Relaxed structures from a DFT study of RuAl (Pm-3m); in biaxial tension in (111)

They can include metastable forms, forms that only their symmetry keeps from distorting, and reference structures, such as a clean host or a free molecule. Many lattices were held, and may come from another functional.

The crystal (RuAl), relaxed in r2SCAN with its biaxial tensile strain held at 0.8% and its other strains free:
{"group": "R-3m", "cell": {"a": 4.249, "c": 5.137}, "sites": [["Al", "3b", 0, 0, 0.5], ["Ru", "3a", 0, 0, 0]]}

The crystal (RuAl), relaxed in r2SCAN with its biaxial tensile strain held at 2% and its other strains free:
{"group": "R-3m", "cell": {"a": 4.3, "c": 5.102}, "sites": [["Al", "3b", 0, 0, 0.5], ["Ru", "3a", 0, 0, 0]]}

The crystal (RuAl), relaxed in r2SCAN with its biaxial tensile strain held at 4% and its other strains free:
{"group": "R-3m", "cell": {"a": 4.384, "c": 5.053}, "sites": [["Al", "3b", 0, 0, 0.5], ["Ru", "3a", 0, 0, 0]]}

The crystal (RuAl), relaxed in r2SCAN with its biaxial tensile strain held at 6% and its other strains free:
{"group": "R-3m", "cell": {"a": 4.469, "c": 5.013}, "sites": [["Al", "3b", 0, 0, 0.5], ["Ru", "3a", 0, 0, 0]]}

The crystal (RuAl), relaxed in r2SCAN with its biaxial tensile strain held at 8% and its other strains free:
{"group": "R-3m", "cell": {"a": 4.553, "c": 4.978}, "sites": [["Al", "3b", 0, 0, 0.5], ["Ru", "3a", 0, 0, 0]]}

The crystal (RuAl), relaxed in r2SCAN with its biaxial tensile strain held at 10% and its other strains free:
{"group": "R-3m", "cell": {"a": 4.637, "c": 4.95}, "sites": [["Al", "3b", 0, 0, 0.5], ["Ru", "3a", 0, 0, 0]]}

The crystal (RuAl), relaxed in r2SCAN with its biaxial tensile strain held at 12% and its other strains free:
{"group": "R-3m", "cell": {"a": 4.722, "c": 4.922}, "sites": [["Al", "3b", 0, 0, 0.5], ["Ru", "3a", 0, 0, 0]]}

The crystal (RuAl), relaxed in r2SCAN with its biaxial tensile strain held at 14% and its other strains free:
{"group": "R-3m", "cell": {"a": 4.806, "c": 4.898}, "sites": [["Al", "3b", 0, 0, 0.5], ["Ru", "3a", 0, 0, 0]]}

The crystal (RuAl), relaxed in r2SCAN with its biaxial tensile strain held at 16% and its other strains free:
{"group": "R-3m", "cell": {"a": 4.89, "c": 4.874}, "sites": [["Al", "3b", 0, 0, 0.5], ["Ru", "3a", 0, 0, 0]]}

The crystal (RuAl), relaxed in r2SCAN with its biaxial tensile strain held at 18% and its other strains free:
{"group": "R-3m", "cell": {"a": 4.975, "c": 4.851}, "sites": [["Al", "3b", 0, 0, 0.5], ["Ru", "3a", 0, 0, 0]]}

The crystal (RuAl), relaxed in r2SCAN with its biaxial tensile strain held at 22% and its other strains free:
{"group": "R-3m", "cell": {"a": 5.143, "c": 4.806}, "sites": [["Al", "3b", 0, 0, 0.5], ["Ru", "3a", 0, 0, 0]]}

The crystal (RuAl), relaxed in r2SCAN with its biaxial tensile strain held at 24% and its other strains free:
{"group": "R-3m", "cell": {"a": 5.227, "c": 4.786}, "sites": [["Al", "3b", 0, 0, 0.5], ["Ru", "3a", 0, 0, 0]]}

The crystal (RuAl), relaxed in r2SCAN with its biaxial tensile strain held at 20% and its other strains free:
{"group": "R-3m", "cell": {"a": 5.059, "c": 4.828}, "sites": [["Al", "3b", 0, 0, 0.5], ["Ru", "3a", 0, 0, 0]]}

The crystal (RuAl), relaxed in PBEsol with its biaxial tensile strain held at 0.8% and its other strains free:
{"group": "R-3m", "cell": {"a": 4.244, "c": 5.131}, "sites": [["Al", "3b", 0, 0, 0.5], ["Ru", "3a", 0, 0, 0]]}

The crystal (RuAl), relaxed in PBEsol with its biaxial tensile strain held at 2% and its other strains free:
{"group": "R-3m", "cell": {"a": 4.294, "c": 5.096}, "sites": [["Al", "3b", 0, 0, 0.5], ["Ru", "3a", 0, 0, 0]]}

The crystal (RuAl), relaxed in PBEsol with its biaxial tensile strain held at 4% and its other strains free:
{"group": "R-3m", "cell": {"a": 4.378, "c": 5.047}, "sites": [["Al", "3b", 0, 0, 0.5], ["Ru", "3a", 0, 0, 0]]}

The crystal (RuAl), relaxed in PBEsol with its biaxial tensile strain held at 6% and its other strains free:
{"group": "R-3m", "cell": {"a": 4.463, "c": 5.007}, "sites": [["Al", "3b", 0, 0, 0.5], ["Ru", "3a", 0, 0, 0]]}

The crystal (RuAl), relaxed in PBEsol with its biaxial tensile strain held at 8% and its other strains free:
{"group": "R-3m", "cell": {"a": 4.547, "c": 4.974}, "sites": [["Al", "3b", 0, 0, 0.5], ["Ru", "3a", 0, 0, 0]]}

The crystal (RuAl), relaxed in PBEsol with its biaxial tensile strain held at 10% and its other strains free:
{"group": "R-3m", "cell": {"a": 4.631, "c": 4.946}, "sites": [["Al", "3b", 0, 0, 0.5], ["Ru", "3a", 0, 0, 0]]}

The crystal (RuAl), relaxed in PBEsol with its biaxial tensile strain held at 12% and its other strains free:
{"group": "R-3m", "cell": {"a": 4.715, "c": 4.919}, "sites": [["Al", "3b", 0, 0, 0.5], ["Ru", "3a", 0, 0, 0]]}

The crystal (RuAl), relaxed in PBEsol with its biaxial tensile strain held at 14% and its other strains free:
{"group": "R-3m", "cell": {"a": 4.799, "c": 4.896}, "sites": [["Al", "3b", 0, 0, 0.5], ["Ru", "3a", 0, 0, 0]]}

The crystal (RuAl), relaxed in PBEsol with its biaxial tensile strain held at 16% and its other strains free:
{"group": "R-3m", "cell": {"a": 4.884, "c": 4.873}, "sites": [["Al", "3b", 0, 0, 0.5], ["Ru", "3a", 0, 0, 0]]}

The crystal (RuAl), relaxed in PBEsol with its biaxial tensile strain held at 18% and its other strains free:
{"group": "R-3m", "cell": {"a": 4.968, "c": 4.852}, "sites": [["Al", "3b", 0, 0, 0.5], ["Ru", "3a", 0, 0, 0]]}

The crystal (RuAl), relaxed in PBEsol with its biaxial tensile strain held at 22% and its other strains free:
{"group": "R-3m", "cell": {"a": 5.136, "c": 4.812}, "sites": [["Al", "3b", 0, 0, 0.5], ["Ru", "3a", 0, 0, 0]]}

The crystal (RuAl), relaxed in PBEsol with its biaxial tensile strain held at 24% and its other strains free:
{"group": "R-3m", "cell": {"a": 5.22, "c": 4.794}, "sites": [["Al", "3b", 0, 0, 0.5], ["Ru", "3a", 0, 0, 0]]}

The crystal (RuAl), relaxed in PBEsol with its biaxial tensile strain held at 20% and its other strains free:
{"group": "R-3m", "cell": {"a": 5.052, "c": 4.831}, "sites": [["Al", "3b", 0, 0, 0.5], ["Ru", "3a", 0, 0, 0]]}

The crystal (RuAl), relaxed in RPBE with its biaxial tensile strain held at 0.8% and its other strains free:
{"group": "R-3m", "cell": {"a": 4.306, "c": 5.205}, "sites": [["Al", "3b", 0, 0, 0.5], ["Ru", "3a", 0, 0, 0]]}

The crystal (RuAl), relaxed in RPBE with its biaxial tensile strain held at 2% and its other strains free:
{"group": "R-3m", "cell": {"a": 4.357, "c": 5.171}, "sites": [["Al", "3b", 0, 0, 0.5], ["Ru", "3a", 0, 0, 0]]}

The crystal (RuAl), relaxed in RPBE with its biaxial tensile strain held at 4% and its other strains free:
{"group": "R-3m", "cell": {"a": 4.442, "c": 5.122}, "sites": [["Al", "3b", 0, 0, 0.5], ["Ru", "3a", 0, 0, 0]]}

The crystal (RuAl), relaxed in RPBE with its biaxial tensile strain held at 6% and its other strains free:
{"group": "R-3m", "cell": {"a": 4.528, "c": 5.082}, "sites": [["Al", "3b", 0, 0, 0.5], ["Ru", "3a", 0, 0, 0]]}

The crystal (RuAl), relaxed in RPBE with its biaxial tensile strain held at 8% and its other strains free:
{"group": "R-3m", "cell": {"a": 4.613, "c": 5.048}, "sites": [["Al", "3b", 0, 0, 0.5], ["Ru", "3a", 0, 0, 0]]}

The crystal (RuAl), relaxed in RPBE with its biaxial tensile strain held at 10% and its other strains free:
{"group": "R-3m", "cell": {"a": 4.699, "c": 5.02}, "sites": [["Al", "3b", 0, 0, 0.5], ["Ru", "3a", 0, 0, 0]]}

The crystal (RuAl), relaxed in RPBE with its biaxial tensile strain held at 12% and its other strains free:
{"group": "R-3m", "cell": {"a": 4.784, "c": 4.993}, "sites": [["Al", "3b", 0, 0, 0.5], ["Ru", "3a", 0, 0, 0]]}

The crystal (RuAl), relaxed in RPBE with its biaxial tensile strain held at 14% and its other strains free:
{"group": "R-3m", "cell": {"a": 4.87, "c": 4.969}, "sites": [["Al", "3b", 0, 0, 0.5], ["Ru", "3a", 0, 0, 0]]}

The crystal (RuAl), relaxed in RPBE with its biaxial tensile strain held at 16% and its other strains free:
{"group": "R-3m", "cell": {"a": 4.955, "c": 4.947}, "sites": [["Al", "3b", 0, 0, 0.5], ["Ru", "3a", 0, 0, 0]]}

The crystal (RuAl), relaxed in RPBE with its biaxial tensile strain held at 20% and its other strains free:
{"group": "R-3m", "cell": {"a": 5.126, "c": 4.904}, "sites": [["Al", "3b", 0, 0, 0.5], ["Ru", "3a", 0, 0, 0]]}

The crystal (RuAl), relaxed in RPBE with its biaxial tensile strain held at 22% and its other strains free:
{"group": "R-3m", "cell": {"a": 5.211, "c": 4.884}, "sites": [["Al", "3b", 0, 0, 0.5], ["Ru", "3a", 0, 0, 0]]}

The crystal (RuAl), relaxed in RPBE with its biaxial tensile strain held at 24% and its other strains free:
{"group": "R-3m", "cell": {"a": 5.297, "c": 4.867}, "sites": [["Al", "3b", 0, 0, 0.5], ["Ru", "3a", 0, 0, 0]]}

The crystal (RuAl), relaxed in RPBE with its biaxial tensile strain held at 18% and its other strains free:
{"group": "R-3m", "cell": {"a": 5.04, "c": 4.925}, "sites": [["Al", "3b", 0, 0, 0.5], ["Ru", "3a", 0, 0, 0]]}
